Relaxed structures from a DFT study of interstitial Pt in Si3N4 (P63/m)

They can include metastable forms, forms that only their symmetry keeps from distorting, and reference structures, such as a clean host or a free molecule. Many lattices were held, and may come from another functional. Learned potentials proposed many of the starting structures, and made any amorphous part.

A supercell with the defect (96 N, 1 Pt and 72 Si atoms, charge +1, net moment 1 μB), relaxed in HSE06:
169
Lattice="0 -13.173 0 11.4082 -6.5865 0 -3.8027 6.5865 11.6245" pbc="T T T"
N 8.627 -15.353 0.725
Si 5.396 -14.692 0.724
Si 10.027 -14.33 0.728
N 5.214 -12.967 0.723
N 1.376 -11.203 0.72
N 8.982 -11.202 0.73
Si -0.211 -10.503 0.722
Si 7.397 -10.497 0.727
N -0.001 -8.787 0.735
N 4.822 -8.758 0.728
N 7.61 -8.782 0.732
Si 1.59 -8.11 0.734
Si 9.2 -8.104 0.722
Si 6.229 -7.742 0.729
N 1.404 -6.385 0.734
N 9.009 -6.381 0.723
N 5.173 -4.62 0.728
Si 3.59 -3.913 0.73
N 1.024 -2.174 0.719
N 3.805 -2.197 0.723
Si 2.428 -1.155 0.714
N 10.392 -17.602 2.179
Si 7.817 -15.848 2.175
N 6.238 -15.138 2.175
N 2.406 -13.379 2.167
N 10.001 -13.381 2.184
Si 5.192 -12.018 2.174
Si 2.224 -11.654 2.161
Si 9.82 -11.653 2.179
N 3.811 -10.976 2.177
N 6.593 -10.996 2.18
Si 4.017 -9.259 2.181
N 2.426 -8.562 2.187
N 10.046 -8.543 2.182
N 6.201 -6.793 2.181
Si 1.379 -5.436 2.183
Si 8.972 -5.428 2.169
Si 6.01 -5.07 2.179
N 0.003 -4.388 2.185
N 2.781 -4.416 2.182
N 7.599 -4.387 2.176
Si 0.221 -2.674 2.169
N 8.633 -15.362 3.634
Si 5.406 -14.689 3.626
Si 10.029 -14.334 3.632
N 5.221 -12.966 3.625
N 1.392 -11.205 3.621
N 8.992 -11.19 3.636
Si -0.2 -10.52 3.618
Si 7.398 -10.502 3.633
N 4.825 -8.757 3.633
N 7.614 -8.785 3.645
Si 1.588 -8.117 3.637
Si 9.187 -8.088 3.611
Si 6.229 -7.739 3.634
N 1.401 -6.389 3.638
N 8.965 -6.375 3.626
N 5.171 -4.629 3.633
Si 3.593 -3.919 3.629
N 1.048 -2.179 3.62
N 3.824 -2.21 3.619
Si 2.464 -1.162 3.608
N -0.006 -8.805 3.651
Si 5.188 -12.024 5.081
Si 2.252 -11.658 5.052
N 3.817 -10.963 5.089
N 6.591 -11.007 5.083
Si 4.021 -9.249 5.087
N 2.422 -8.569 5.091
N -1.404 -6.795 5.085
N 6.198 -6.792 5.087
Si 1.381 -5.435 5.085
Si 8.907 -5.449 5.088
Si -1.594 -5.073 5.085
Si 5.998 -5.071 5.085
N -0.001 -4.382 5.09
N 2.773 -4.4 5.088
N 7.582 -4.372 5.083
Si 0.238 -2.684 5.058
Si 7.811 -2.661 5.084
N 6.237 -1.955 5.084
N -1.33 -1.863 5.101
N 2.546 -0.206 5.06
N -0.996 2.07 5.1
Pt 0.001 0 5.811
N 8.635 -15.36 6.536
N 5.21 -12.968 6.538
N 1.33 -11.309 6.524
N 8.986 -11.191 6.533
Si 7.388 -10.511 6.538
N 0.001 -8.791 6.534
N 4.817 -8.753 6.542
N 7.592 -8.796 6.536
Si 1.594 -8.101 6.539
Si -1.381 -7.738 6.54
Si 6.22 -7.736 6.544
N 1.404 -6.379 6.54
N 5.171 -4.632 6.541
Si 3.598 -3.925 6.541
N 3.826 -2.215 6.542
N 0.996 -2.071 6.524
Si 5.41 -1.516 6.539
Si 2.502 -1.138 6.537
Si -0.238 -10.489 6.567
Si 9.156 -8.101 6.573
N 8.861 -6.38 6.565
Si 5.18 -12.02 7.991
N 3.794 -10.975 7.98
N 6.583 -11.003 7.991
Si 4.011 -9.258 7.992
N 2.417 -8.569 7.988
N -1.401 -6.784 7.987
N 6.187 -6.793 8
Si 1.379 -5.426 7.993
Si -1.588 -5.056 7.988
Si 6.002 -5.07 7.999
N 0.006 -4.368 7.974
N 2.776 -4.398 7.991
N 7.584 -4.376 8.005
Si 0.2 -2.653 8.007
Si 7.816 -2.668 7.995
N -1.391 -1.968 8.003
N 6.238 -1.957 7.992
N 2.443 -0.211 7.999
Si -2.465 1.162 8.016
Si 2.221 1.501 8.013
N -1.047 2.178 8.004
Si 7.392 -10.501 9.444
N -0.003 -8.785 9.439
N 4.816 -8.764 9.444
N 7.598 -8.784 9.448
Si 1.588 -8.107 9.445
Si -1.379 -7.737 9.441
N 1.407 -6.379 9.44
N -2.426 -4.611 9.438
N 5.17 -4.622 9.449
Si 3.591 -3.912 9.449
N 1.017 -2.158 9.445
N 3.809 -2.199 9.448
Si 5.398 -1.517 9.445
N 5.207 0.207 9.443
N 1.363 1.956 9.443
N -2.781 4.416 9.443
Si 6.216 -7.742 9.45
Si -2.224 -1.519 9.464
Si 2.436 -1.158 9.455
N -2.406 0.206 9.457
Si -0.221 2.674 9.456
Si 5.18 -12.018 10.895
N 3.798 -10.978 10.893
N 6.586 -11.001 10.896
Si 4.011 -9.262 10.898
N 2.426 -8.558 10.894
N -1.404 -6.788 10.891
N 6.194 -6.793 10.902
Si 1.381 -5.43 10.897
Si -1.59 -5.063 10.89
Si 6.012 -5.067 10.901
N 0.001 -4.386 10.889
N 2.781 -4.407 10.9
N 7.603 -4.389 10.902
Si 0.211 -2.67 10.902
Si 7.818 -2.674 10.894
N -1.376 -1.97 10.905
N 6.235 -1.967 10.896
N 2.399 -0.206 10.901
Si -2.428 1.155 10.91
Si 2.208 1.518 10.903
N -1.024 2.173 10.905
